Relaxed structures from a DFT study of these cases:
- Si on In's site with added H near the interface of amorphous Al2O3 on bixbyite In2O3(001)
- Si on In's site near the interface of amorphous Al2O3 on bixbyite In2O3(001)

They can include metastable forms and reference structures, such as a clean host or a free molecule. Learned potentials proposed many of the starting structures, and made any amorphous part.

A periodic cell (Al44In47O138Si, charge +1), relaxed in r2SCAN:
230
Lattice="10.1571 0 0 0 10.1571 0 0 0 26.5713" pbc="T T T"
O 6.502 4.044 0.127
O 1.984 4.531 0.287
O 3.899 9.494 0.354
In 2.698 7.79 0.946
In 7.897 2.714 1.119
In 0.101 4.981 1.085
In 7.62 7.777 1.143
In 0.232 9.851 1.067
In 2.727 2.797 1.241
In 5.315 0.594 1.25
In 5.373 5.454 1.264
O 9.34 1.261 2.119
O 1.212 6.458 2.149
O 6.334 9.12 2.146
O 4.225 4.052 2.23
O 4.027 6.815 2.339
O 1.74 9.191 2.42
O 8.76 4.155 2.494
O 6.816 6.362 2.538
O 9.092 8.678 2.483
O 3.69 1.357 2.556
O 6.533 1.763 2.637
O 1.395 3.65 2.69
In 7.856 0.15 3.337
In 2.677 5.268 3.307
In 10.001 2.699 3.69
In 0.505 7.792 3.657
In 5.54 7.785 3.67
In 4.947 2.703 3.764
In 2.687 0.175 3.995
In 7.818 5.252 4.069
O 1.377 1.73 4.842
O 9.136 6.842 4.847
O 4.033 8.749 4.769
O 8.776 1.296 4.917
O 6.473 3.7 4.851
O 3.683 4.168 4.901
O 1.758 6.385 4.882
O 6.818 9.223 4.868
O 1.271 9.141 5.23
O 4.131 1.359 5.286
O 9.23 4.066 5.275
O 6.354 6.469 5.258
In 2.718 2.731 6.22
In 5.244 4.921 6.229
In 0.199 5.612 6.223
In 2.697 7.799 6.214
In 7.78 7.824 6.216
In 5.258 9.995 6.213
In 0.198 0.55 6.252
In 7.821 2.727 6.254
O 6.387 1.38 7.204
O 1.298 4.076 7.186
O 4.122 6.456 7.204
O 9.209 9.187 7.199
O 3.664 9.228 7.548
O 1.748 1.315 7.6
O 4.09 3.671 7.647
O 6.84 4.15 7.586
O 8.766 6.417 7.634
O 6.443 8.776 7.645
O 1.36 6.839 7.66
O 9.149 1.837 7.766
In 7.791 0.198 8.428
In 2.723 5.235 8.431
In 4.878 7.82 8.741
In 9.979 7.831 8.742
In 5.595 2.706 8.781
In 0.591 2.773 8.826
In 2.691 0.177 9.107
In 7.709 5.326 9.086
O 4.05 1.726 9.928
O 1.89 4.042 9.922
O 6.398 6.851 9.874
O 1.325 8.739 9.903
O 6.86 1.322 9.975
O 3.667 6.393 9.958
O 8.716 9.161 9.958
O 9.399 3.934 10.177
O 6.455 4.081 10.329
O 4.095 9.16 10.32
O 1.238 1.302 10.379
O 9.093 6.381 10.503
In 2.702 7.807 11.245
In 5.183 0.567 11.346
In 2.65 2.664 11.344
In 7.825 2.736 11.31
In 5.199 5.579 11.304
In 7.633 7.855 11.339
In 0.101 9.971 11.344
Si 9.806 5.135 11.354
O 0.861 6.03 12.099
O 4.139 3.992 12.178
O 6.22 9.163 12.276
O 9.156 1.432 12.409
O 8.841 4.438 12.523
O 6.428 1.869 12.649
O 6.694 6.387 12.641
O 3.866 6.806 12.702
O 9.058 8.785 12.683
O 1.639 9.009 12.67
O 3.612 1.234 12.85
O 1.419 3.46 12.855
In 2.567 5.168 13.335
In 7.614 0.146 13.488
In 0.359 7.62 13.815
In 4.863 2.728 13.87
In 10.042 2.689 13.966
In 5.413 7.704 13.967
In 7.795 5.337 14.188
In 2.515 10.152 14.278
O 3.789 4.314 14.797
O 8.824 6.996 14.872
O 6.892 8.948 14.909
O 1.776 6.361 14.986
O 4.097 8.992 15.028
O 1.042 1.342 15.107
O 6.674 3.57 15.074
O 8.649 1.117 15.216
O 5.777 1.219 15.18
O 9.284 4.143 15.274
O 6.034 6.131 15.285
O 1.037 8.898 15.441
Al 7.215 1.998 15.786
Al 7.94 8.084 15.97
Al 4.763 0.103 16.085
Al 10.105 0.136 16.116
O 3.337 1.148 16.25
O 1.551 3.816 16.348
Al 5.997 4.721 16.282
Al 3.071 4.755 16.329
Al 1.577 7.288 16.566
Al 1.889 2.028 16.728
Al 0.006 4.745 16.677
O 9.089 9.048 16.947
O 4.609 4.003 17.122
O 0.052 6.466 17.169
O 7.439 4.847 17.388
O 7.034 7.566 17.366
O 0.609 1.04 17.55
O 7.252 2.042 17.546
O 2.804 6.095 17.466
O 5.554 9.863 17.582
O 1.438 8.443 17.991
O 9.731 3.885 18.263
O 2.423 2.773 18.429
Al 7.969 3.434 18.416
Al 7.592 6.292 18.408
Al 9.846 8.114 18.372
Al 4.149 3.146 18.592
Al 5.833 8.253 18.582
Al 6.489 0.779 18.716
O 4.109 7.907 18.899
Al 0.747 0.682 19.294
Al 1.055 3.579 19.316
Al 3.253 6.162 19.316
Al 2.598 8.692 19.298
O 4.99 1.769 19.381
O 6.219 6.58 19.416
O 8.903 6.928 19.454
O 4.241 4.553 19.639
O 6.791 9.379 19.608
O 9.732 9.512 19.618
O 2.459 0.24 19.743
O 6.909 3.897 19.718
O 7.705 1.429 20.015
O 1.808 4.938 20.121
O 0.3 2.187 20.166
O 2.117 7.329 20.286
Al 5.946 5.325 20.616
Al 8.222 9.821 20.663
Al 3.944 0.988 20.785
Al 6.506 2.555 20.922
O 4.308 6.231 21.241
Al 8.573 6.776 21.263
Al 3.736 4.247 21.433
O 3.118 2.478 21.493
Al 9.285 2.264 21.577
Al 1.66 6.168 21.611
O 5.555 1.217 21.739
O 7.323 5.663 21.745
O 5.468 3.932 21.788
O 7.9 8.364 21.804
O 3.756 9.492 21.773
O 9.18 0.531 22.012
O 10.061 6.117 22.007
O 7.777 2.943 22.1
Al 4.002 7.704 22.192
O 0.16 3.385 22.508
O 2.465 4.681 22.603
Al 1.843 2.862 22.8
O 1.512 0.976 22.938
O 2.407 7.351 22.853
Al 6.969 4.237 23.091
Al 2.953 10.15 23.206
Al 0.021 0.082 23.398
Al 9.985 4.956 23.408
Al 6.957 8.297 23.355
Al 5.751 1.19 23.485
O 5.232 7.741 23.495
O 0.129 8.581 23.959
O 6.921 10.027 23.991
O 4.125 0.931 24.122
O 6.192 2.735 24.168
O 8.46 4.673 24.178
O 6.149 5.393 24.178
O 7.969 7.384 24.449
Al 1.776 7.71 24.535
O 1.684 3.178 24.588
O 0.882 5.882 24.568
O 2.518 9.356 24.665
O 9.516 1.072 24.778
Al 4.854 6.371 24.887
Al 2.345 4.891 25.181
O 4.122 4.595 25.277
Al 7.515 5.799 25.271
Al 7.95 0.37 25.378
Al 9.47 7.787 25.402
O 3.155 6.821 25.457
Al 0.496 2.271 25.567
Al 5.292 3.292 25.571
Al 3.255 0.487 25.75
O 6.041 6.749 26.295
O 0.898 8.089 26.336
O 8.636 9.167 26.316
O 4.249 2.027 26.436
O 1.619 1.191 26.526
O 6.977 1.189 26.532
O 9.622 3.238 26.569
O 8.813 6.353 26.555

A periodic cell (Al44In47O138Si, net moment 1 μB), relaxed in r2SCAN:
230
Lattice="10.1571 0 0 0 10.1571 0 0 0 26.5713" pbc="T T T"
O 6.481 4.013 0.129
O 1.939 4.525 0.238
O 3.856 9.452 0.344
In 2.647 7.751 0.938
In 7.859 2.682 1.123
In 0.069 4.953 1.066
In 7.583 7.737 1.137
In 0.194 9.819 1.061
In 2.688 2.796 1.215
In 5.32 5.417 1.243
In 5.262 0.559 1.252
O 9.297 1.23 2.089
O 1.172 6.427 2.147
O 6.291 9.085 2.127
O 4.175 4.029 2.243
O 3.981 6.782 2.321
O 1.697 9.158 2.412
O 3.634 1.338 2.543
O 8.727 4.127 2.49
O 6.769 6.324 2.521
O 9.052 8.642 2.467
O 6.478 1.731 2.625
O 1.352 3.626 2.667
In 7.806 0.113 3.316
In 2.63 5.239 3.319
In 9.958 2.673 3.68
In 0.458 7.754 3.654
In 5.496 7.751 3.659
In 4.888 2.671 3.768
In 2.635 0.162 3.987
In 7.771 5.217 4.063
O 3.985 8.728 4.748
O 6.414 3.681 4.824
O 9.09 6.797 4.826
O 8.716 1.271 4.856
O 1.327 1.722 4.857
O 3.616 4.135 4.939
O 1.708 6.343 4.903
O 6.773 9.188 4.853
O 6.297 6.438 5.244
O 1.231 9.111 5.208
O 4.063 1.344 5.291
O 9.2 4.026 5.292
In 0.127 0.493 6.212
In 7.737 2.685 6.223
In 5.176 4.91 6.245
In 0.141 5.581 6.249
In 2.667 7.787 6.209
In 7.74 7.776 6.206
In 5.21 9.971 6.193
In 2.658 2.71 6.269
O 6.295 1.364 7.196
O 4.076 6.451 7.225
O 9.174 9.109 7.18
O 1.237 4.069 7.365
O 6.735 4.128 7.544
O 3.636 9.219 7.547
O 1.674 1.299 7.615
O 9.076 1.688 7.616
O 8.737 6.384 7.617
O 6.407 8.747 7.619
O 1.339 6.838 7.662
O 3.953 3.69 7.753
In 7.732 0.148 8.398
In 2.631 5.284 8.495
In 4.884 7.796 8.74
In 0.397 2.69 8.788
In 5.545 2.708 8.787
In 9.976 7.813 8.75
In 2.701 0.209 9.101
In 7.747 5.219 9.062
O 8.985 3.635 9.718
O 6.787 1.262 9.942
O 6.475 6.83 9.851
O 1.348 8.799 9.909
O 8.74 9.169 9.949
O 3.976 1.787 9.986
O 3.646 6.364 9.988
O 6.365 4.059 10.328
O 4.123 9.165 10.303
O 1.239 1.443 10.38
O 1.311 4.456 10.403
O 9.389 6.331 10.441
In 7.864 2.725 11.208
In 5.217 0.552 11.33
Si 0.153 5.247 11.317
In 5.277 5.603 11.283
In 2.726 7.845 11.278
In 7.746 7.81 11.307
In 0.142 10.015 11.317
In 2.634 2.699 11.444
O 4.162 4.046 12.186
O 6.303 9.142 12.248
O 1.109 6.286 12.293
O 9.23 1.463 12.395
O 9.265 4.44 12.357
O 6.509 1.874 12.602
O 6.865 6.321 12.583
O 4.022 6.886 12.688
O 9.127 8.805 12.66
O 1.708 9.129 12.681
O 3.697 1.268 12.858
O 1.706 3.482 13.138
In 7.698 0.179 13.445
In 2.784 5.269 13.427
In 4.97 2.771 13.812
In 0.438 7.73 13.825
In 10.135 2.722 13.923
In 5.537 7.769 13.929
In 7.993 5.331 14.095
In 2.595 0.059 14.297
O 4.17 4.517 14.881
O 8.967 6.997 14.871
O 6.999 8.996 14.874
O 6.798 3.607 14.976
O 4.197 9.056 15.015
O 1.087 1.35 15.123
O 8.712 1.138 15.204
O 5.838 1.297 15.158
O 2.109 6.279 15.215
O 6.288 6.255 15.242
O 9.412 4.178 15.252
O 1.164 8.878 15.475
Al 7.296 2.045 15.763
Al 7.966 8.039 15.926
Al 10.15 0.143 16.114
Al 4.823 0.191 16.054
Al 5.919 4.754 16.071
O 3.388 1.202 16.259
Al 3.133 4.956 16.313
O 1.686 3.873 16.377
Al 0.113 4.768 16.684
Al 1.723 7.333 16.669
Al 1.935 2.07 16.755
O 9.134 9.016 16.896
O 4.658 4.062 17.155
O 0.192 6.476 17.206
O 7.413 4.875 17.299
O 7.034 7.644 17.363
O 0.632 1.053 17.547
O 7.323 2.085 17.53
O 5.652 9.977 17.525
O 3.047 6.24 17.574
O 1.423 8.496 18.05
O 9.768 3.913 18.252
Al 9.822 8.071 18.337
Al 7.978 3.525 18.354
Al 7.427 6.279 18.353
O 2.428 2.763 18.474
Al 5.852 8.415 18.494
Al 4.149 3.202 18.582
Al 6.537 0.858 18.709
O 4.162 8.211 18.947
O 5.935 6.495 19.23
Al 0.709 0.657 19.285
Al 3.781 6.402 19.315
O 5.004 1.816 19.389
Al 1.049 3.536 19.372
O 8.762 6.902 19.4
Al 2.55 8.7 19.375
O 6.8 9.418 19.591
O 9.698 9.473 19.614
O 6.913 3.926 19.687
O 4.2 4.572 19.683
O 2.401 0.246 19.801
O 7.7 1.444 20.038
O 0.24 2.146 20.158
O 2.236 7.189 20.211
O 1.766 4.681 20.444
Al 5.91 5.296 20.617
Al 8.205 9.826 20.668
Al 3.926 0.979 20.781
Al 6.467 2.563 20.899
O 4.414 6.352 21.2
Al 8.549 6.778 21.231
Al 3.609 4.176 21.399
O 3.085 2.417 21.537
Al 9.246 2.262 21.573
Al 1.662 6.126 21.573
O 5.537 1.205 21.732
O 7.283 5.686 21.692
O 5.41 3.925 21.766
O 7.867 8.359 21.788
O 3.726 9.492 21.78
O 9.14 0.528 22.022
O 10.04 6.129 21.966
O 7.738 2.96 22.085
Al 3.994 7.726 22.216
O 0.134 3.375 22.526
Al 1.816 2.841 22.839
O 2.564 4.65 22.785
O 2.375 7.334 22.804
O 1.461 0.961 22.954
Al 6.905 4.214 23.088
Al 2.914 0.002 23.2
Al 6.928 8.288 23.347
Al 10.135 0.068 23.404
Al 9.932 4.963 23.376
Al 5.717 1.176 23.478
O 5.204 7.755 23.526
O 0.094 8.561 23.944
O 6.893 10.016 23.981
O 4.094 0.915 24.125
O 8.408 4.671 24.145
O 6.102 5.393 24.147
O 6.148 2.726 24.16
O 7.941 7.366 24.429
O 0.833 5.869 24.534
Al 1.739 7.681 24.498
O 1.66 3.12 24.616
O 2.49 9.326 24.64
O 9.472 1.046 24.786
Al 4.821 6.355 24.891
Al 2.336 4.857 25.106
Al 7.473 5.788 25.251
Al 7.909 0.342 25.383
O 4.125 4.58 25.369
O 3.115 6.788 25.399
Al 9.441 7.758 25.39
Al 0.455 2.238 25.577
Al 5.269 3.248 25.593
Al 3.212 0.452 25.748
O 6.015 6.724 26.284
O 0.866 8.059 26.317
O 8.597 9.133 26.306
O 4.21 1.99 26.437
O 1.579 1.151 26.525
O 6.922 1.167 26.517
O 8.778 6.326 26.534
O 9.574 3.214 26.558

A periodic cell (Al44In47O138Si, net moment 1 μB), relaxed in r2SCAN:
230
Lattice="10.1571 0 0 0 10.1571 0 0 0 26.5713" pbc="T T T"
O 6.468 4.029 0.13
O 1.95 4.527 0.269
O 3.865 9.482 0.346
In 2.664 7.779 0.952
In 7.862 2.698 1.119
In 0.071 4.966 1.089
In 7.59 7.758 1.137
In 0.2 9.839 1.063
In 5.276 0.582 1.248
In 2.692 2.797 1.237
In 5.336 5.437 1.264
O 9.301 1.248 2.09
O 6.296 9.102 2.128
O 4.18 4.046 2.248
O 1.181 6.445 2.15
O 3.99 6.799 2.333
O 1.703 9.178 2.413
O 3.644 1.348 2.549
O 8.723 4.14 2.492
O 6.782 6.346 2.528
O 9.058 8.661 2.468
O 6.484 1.75 2.623
O 1.352 3.64 2.681
In 7.809 0.128 3.318
In 2.635 5.253 3.326
In 9.957 2.684 3.687
In 0.459 7.768 3.657
In 5.502 7.771 3.667
In 4.892 2.683 3.774
In 2.638 0.174 3.995
In 7.771 5.23 4.071
O 6.415 3.693 4.829
O 9.089 6.81 4.827
O 3.984 8.74 4.753
O 8.715 1.283 4.86
O 1.327 1.73 4.86
O 3.617 4.144 4.943
O 1.706 6.354 4.905
O 6.773 9.203 4.856
O 6.294 6.449 5.247
O 1.23 9.121 5.209
O 4.064 1.355 5.295
O 9.196 4.036 5.295
In 0.125 0.501 6.217
In 7.734 2.695 6.23
In 2.663 7.795 6.212
In 7.737 7.786 6.21
In 5.208 9.98 6.2
In 2.655 2.72 6.273
In 5.173 4.921 6.251
In 0.138 5.591 6.25
O 6.291 1.373 7.202
O 4.069 6.458 7.227
O 9.17 9.118 7.183
O 1.23 4.075 7.361
O 6.728 4.135 7.547
O 3.63 9.226 7.548
O 1.669 1.307 7.616
O 9.071 1.695 7.619
O 8.728 6.389 7.616
O 6.402 8.755 7.623
O 1.331 6.846 7.662
O 3.946 3.698 7.758
In 7.726 0.157 8.403
In 2.619 5.29 8.497
In 4.876 7.802 8.743
In 0.39 2.701 8.792
In 5.536 2.713 8.793
In 9.966 7.816 8.752
In 2.69 0.208 9.101
In 7.738 5.225 9.065
O 8.971 3.635 9.72
O 6.46 6.832 9.853
O 1.337 8.8 9.909
O 8.726 9.171 9.949
O 6.777 1.265 9.952
O 3.967 1.781 9.982
O 3.634 6.369 9.986
O 6.356 4.063 10.329
O 4.114 9.166 10.305
O 1.226 1.44 10.377
O 1.29 4.461 10.384
O 9.367 6.334 10.434
In 7.849 2.731 11.219
In 5.207 0.554 11.337
Si 0.128 5.24 11.305
In 5.257 5.599 11.282
In 2.716 7.846 11.277
In 7.727 7.813 11.307
In 0.126 10.017 11.316
In 2.627 2.685 11.44
O 4.145 4.034 12.164
O 9.232 4.441 12.344
O 1.085 6.28 12.282
O 6.287 9.141 12.258
O 9.209 1.456 12.396
O 6.492 1.879 12.62
O 6.842 6.325 12.585
O 4.006 6.879 12.686
O 9.108 8.806 12.654
O 1.694 9.125 12.676
O 3.686 1.258 12.862
O 1.659 3.479 13.095
In 2.756 5.254 13.398
In 7.678 0.172 13.453
In 4.945 2.758 13.838
In 0.415 7.723 13.807
In 10.118 2.709 13.922
In 5.526 7.753 13.939
In 7.967 5.329 14.087
In 2.595 0.037 14.297
O 4.074 4.447 14.842
O 8.94 7.002 14.857
O 6.989 8.984 14.889
O 6.782 3.59 15.012
O 4.183 9.027 15.024
O 1.087 1.338 15.109
O 8.709 1.136 15.207
O 5.828 1.261 15.182
O 9.388 4.18 15.232
O 6.243 6.216 15.239
O 2.099 6.275 15.199
O 1.138 8.867 15.46
Al 7.281 2.022 15.771
Al 7.981 8.052 15.945
Al 4.819 0.144 16.084
Al 10.153 0.146 16.109
Al 5.983 4.751 16.143
O 3.387 1.177 16.259
O 1.646 3.845 16.345
Al 3.097 4.923 16.282
Al 1.675 7.311 16.642
Al 1.939 2.063 16.733
Al 0.089 4.765 16.662
O 9.141 9.036 16.914
O 4.66 4.072 17.128
O 0.132 6.481 17.171
O 7.443 4.871 17.337
O 7.062 7.614 17.37
O 0.645 1.06 17.541
O 7.31 2.059 17.538
O 2.877 6.132 17.599
O 5.598 9.899 17.581
O 1.458 8.486 18.025
O 9.773 3.913 18.241
O 2.453 2.783 18.447
Al 7.991 3.49 18.369
Al 7.568 6.296 18.379
Al 9.862 8.114 18.36
Al 4.181 3.192 18.559
Al 5.856 8.296 18.582
Al 6.526 0.811 18.714
O 4.141 8.001 18.968
Al 0.75 0.695 19.281
Al 1.086 3.587 19.326
Al 2.597 8.716 19.348
O 5.021 1.81 19.379
Al 3.363 6.221 19.381
O 6.198 6.585 19.39
O 8.893 6.924 19.429
O 6.811 9.403 19.611
O 9.735 9.519 19.608
O 6.947 3.913 19.704
O 4.278 4.561 19.653
O 2.456 0.268 19.761
O 7.723 1.439 20.034
O 0.295 2.197 20.151
O 1.857 4.886 20.219
O 2.114 7.322 20.293
Al 5.945 5.314 20.592
Al 8.234 9.827 20.663
Al 3.942 1.01 20.774
Al 6.497 2.564 20.904
O 4.295 6.265 21.208
Al 8.566 6.775 21.242
Al 3.699 4.238 21.415
O 3.106 2.476 21.505
Al 9.263 2.269 21.551
Al 1.659 6.16 21.625
O 5.544 1.224 21.731
O 7.308 5.674 21.731
O 5.455 3.94 21.775
O 7.903 8.363 21.794
O 3.741 9.499 21.77
O 9.178 0.538 22.009
O 10.051 6.115 21.993
O 7.76 2.948 22.098
Al 3.989 7.719 22.191
O 0.148 3.391 22.491
O 2.491 4.679 22.665
Al 1.828 2.864 22.808
O 1.495 0.981 22.941
O 2.397 7.352 22.853
Al 6.94 4.235 23.082
Al 2.938 0.002 23.199
Al 6.947 8.292 23.339
Al 0.007 0.086 23.4
Al 9.957 4.955 23.397
Al 5.737 1.19 23.477
O 5.221 7.741 23.485
O 0.109 8.58 23.951
O 6.908 10.023 23.974
O 4.113 0.927 24.12
O 6.166 2.735 24.162
O 8.433 4.671 24.166
O 6.123 5.392 24.165
O 7.95 7.376 24.436
Al 1.755 7.71 24.533
O 1.651 3.168 24.591
O 0.854 5.881 24.553
O 2.497 9.357 24.652
O 9.491 1.067 24.776
Al 4.83 6.361 24.887
Al 2.323 4.885 25.158
O 4.104 4.588 25.293
Al 7.489 5.797 25.26
Al 7.926 0.36 25.374
O 3.132 6.814 25.441
Al 9.449 7.777 25.393
Al 0.465 2.267 25.571
Al 5.266 3.276 25.573
Al 3.225 0.483 25.748
O 6.017 6.734 26.287
O 0.877 8.077 26.321
O 8.61 9.153 26.304
O 4.215 2.019 26.432
O 1.591 1.183 26.519
O 6.939 1.178 26.515
O 8.788 6.343 26.542
O 9.584 3.235 26.561

A periodic cell (Al44In47O138Si, charge +1), relaxed in r2SCAN:
230
Lattice="10.1571 0 0 0 10.1571 0 0 0 26.5713" pbc="T T T"
O 9.592 3.227 0
O 6.466 4.014 0.149
O 1.958 4.531 0.284
O 3.866 9.482 0.358
In 2.67 7.776 0.95
In 7.866 2.692 1.121
In 0.071 4.965 1.083
In 7.587 7.754 1.134
In 0.204 9.835 1.063
In 5.281 0.58 1.249
In 2.694 2.79 1.236
In 5.332 5.43 1.26
O 9.306 1.241 2.102
O 6.296 9.097 2.136
O 1.179 6.437 2.16
O 4.179 4.044 2.26
O 3.989 6.795 2.342
O 1.701 9.172 2.425
O 8.728 4.134 2.502
O 6.778 6.341 2.534
O 9.056 8.655 2.476
O 3.645 1.343 2.56
O 6.485 1.743 2.636
O 1.358 3.627 2.693
In 7.809 0.122 3.316
In 2.631 5.246 3.323
In 9.956 2.677 3.687
In 0.457 7.763 3.655
In 5.501 7.765 3.663
In 4.891 2.677 3.775
In 2.635 0.169 3.996
In 7.768 5.224 4.069
O 6.411 3.687 4.837
O 9.088 6.804 4.834
O 3.986 8.733 4.761
O 8.713 1.277 4.867
O 1.323 1.723 4.872
O 1.705 6.345 4.911
O 6.773 9.197 4.864
O 3.614 4.138 4.954
O 1.229 9.115 5.22
O 4.061 1.349 5.306
O 9.191 4.031 5.304
O 6.291 6.444 5.254
In 0.12 0.496 6.218
In 7.731 2.687 6.231
In 0.133 5.587 6.248
In 2.66 7.787 6.21
In 7.733 7.78 6.21
In 5.205 9.972 6.199
In 2.652 2.713 6.275
In 5.17 4.913 6.25
O 6.289 1.365 7.204
O 4.064 6.449 7.23
O 9.165 9.111 7.186
O 1.227 4.069 7.36
O 1.667 1.304 7.625
O 9.07 1.686 7.624
O 6.721 4.126 7.55
O 8.72 6.382 7.617
O 6.396 8.748 7.628
O 3.625 9.216 7.552
O 1.323 6.84 7.662
O 3.94 3.692 7.768
In 7.722 0.15 8.404
In 2.609 5.285 8.495
In 4.869 7.794 8.744
In 0.388 2.697 8.795
In 5.534 2.705 8.795
In 9.956 7.806 8.753
In 2.682 0.194 9.102
In 7.731 5.218 9.067
O 8.961 3.62 9.714
O 6.771 1.258 9.949
O 6.45 6.825 9.855
O 1.33 8.787 9.906
O 8.721 9.161 9.948
O 3.964 1.763 9.973
O 3.625 6.363 9.979
O 6.351 4.058 10.326
O 1.275 4.45 10.347
O 4.106 9.156 10.306
O 1.22 1.422 10.375
O 9.354 6.32 10.419
In 7.843 2.727 11.223
In 5.205 0.545 11.339
Si 0.117 5.221 11.288
In 5.247 5.589 11.285
In 2.71 7.833 11.28
In 7.723 7.803 11.312
In 0.122 9.999 11.324
In 2.629 2.656 11.439
O 4.13 4.019 12.142
O 9.209 4.431 12.322
O 1.077 6.266 12.255
O 6.286 9.135 12.252
O 9.198 1.439 12.386
O 6.484 1.877 12.614
O 6.834 6.316 12.582
O 4 6.861 12.678
O 9.111 8.786 12.652
O 1.693 9.111 12.672
O 3.682 1.244 12.854
O 1.613 3.472 13.043
In 2.731 5.231 13.383
In 7.67 0.16 13.459
In 4.94 2.744 13.849
In 0.424 7.698 13.818
In 10.108 2.689 13.929
In 5.52 7.731 13.947
In 7.955 5.318 14.088
In 2.594 0.022 14.303
O 4.005 4.389 14.813
O 8.933 6.99 14.847
O 6.991 8.959 14.884
O 6.777 3.578 15.019
O 4.187 9.014 15.014
O 1.09 1.33 15.099
O 8.711 1.129 15.195
O 5.84 1.237 15.165
O 9.383 4.173 15.219
O 6.216 6.177 15.23
O 2.075 6.28 15.17
O 1.136 8.865 15.453
Al 7.282 2.009 15.772
Al 7.995 8.049 15.949
Al 0.005 0.138 16.111
Al 4.826 0.128 16.078
O 3.392 1.166 16.235
Al 6.031 4.74 16.189
O 1.636 3.835 16.334
Al 3.095 4.9 16.271
Al 1.673 7.292 16.643
Al 1.949 2.057 16.73
Al 0.081 4.752 16.662
O 9.147 9.034 16.915
O 4.668 4.066 17.111
O 0.124 6.471 17.16
O 7.476 4.858 17.349
O 7.072 7.59 17.362
O 0.658 1.052 17.537
O 7.311 2.053 17.534
O 2.871 6.114 17.581
O 5.607 9.886 17.573
O 1.466 8.473 18.018
O 9.785 3.898 18.242
O 2.467 2.782 18.434
Al 8.009 3.465 18.39
Al 7.594 6.289 18.39
Al 9.87 8.117 18.367
Al 4.196 3.189 18.555
Al 5.867 8.28 18.581
Al 6.529 0.802 18.713
O 4.148 7.979 18.95
Al 0.763 0.692 19.283
Al 1.101 3.582 19.325
Al 2.611 8.708 19.34
O 5.028 1.802 19.372
Al 3.358 6.207 19.374
O 6.22 6.582 19.395
O 8.913 6.923 19.436
O 4.291 4.559 19.646
O 6.822 9.396 19.605
O 9.746 9.52 19.607
O 6.956 3.911 19.706
O 2.47 0.261 19.753
O 7.731 1.44 20.024
O 0.31 2.194 20.154
O 1.873 4.886 20.21
O 2.124 7.319 20.291
Al 5.955 5.316 20.598
Al 8.243 9.826 20.663
Al 3.952 1.006 20.774
Al 6.51 2.562 20.907
O 4.305 6.258 21.208
Al 8.579 6.774 21.25
Al 3.712 4.235 21.415
O 3.115 2.473 21.503
Al 9.281 2.268 21.559
Al 1.671 6.159 21.624
O 5.556 1.221 21.73
O 7.319 5.673 21.739
O 5.466 3.938 21.777
O 7.912 8.363 21.797
O 3.752 9.496 21.772
O 9.188 0.536 22.009
O 10.064 6.113 21.998
O 7.774 2.944 22.1
Al 4 7.714 22.19
O 0.162 3.389 22.499
O 2.501 4.676 22.664
Al 1.842 2.862 22.814
O 1.505 0.979 22.949
O 2.409 7.348 22.855
Al 6.952 4.232 23.085
Al 2.948 10.155 23.202
Al 6.955 8.291 23.34
Al 0.015 0.083 23.401
Al 9.971 4.954 23.401
Al 5.744 1.187 23.476
O 5.23 7.734 23.489
O 0.12 8.578 23.959
O 6.913 10.02 23.978
O 4.121 0.926 24.125
O 6.176 2.73 24.168
O 8.446 4.67 24.171
O 6.133 5.384 24.176
O 7.959 7.378 24.441
Al 1.765 7.707 24.53
O 1.662 3.169 24.601
O 0.863 5.882 24.564
O 2.507 9.352 24.657
O 9.497 1.062 24.782
Al 4.84 6.362 24.889
Al 2.331 4.883 25.169
O 4.112 4.59 25.311
Al 7.503 5.798 25.256
Al 7.931 0.355 25.376
Al 9.459 7.776 25.397
O 3.141 6.815 25.452
Al 0.47 2.263 25.571
Al 5.273 3.272 25.576
Al 3.232 0.478 25.749
O 6.027 6.733 26.297
O 0.883 8.08 26.336
O 8.616 9.15 26.313
O 4.22 2.014 26.441
O 1.594 1.18 26.529
O 6.948 1.167 26.527
O 8.795 6.34 26.549
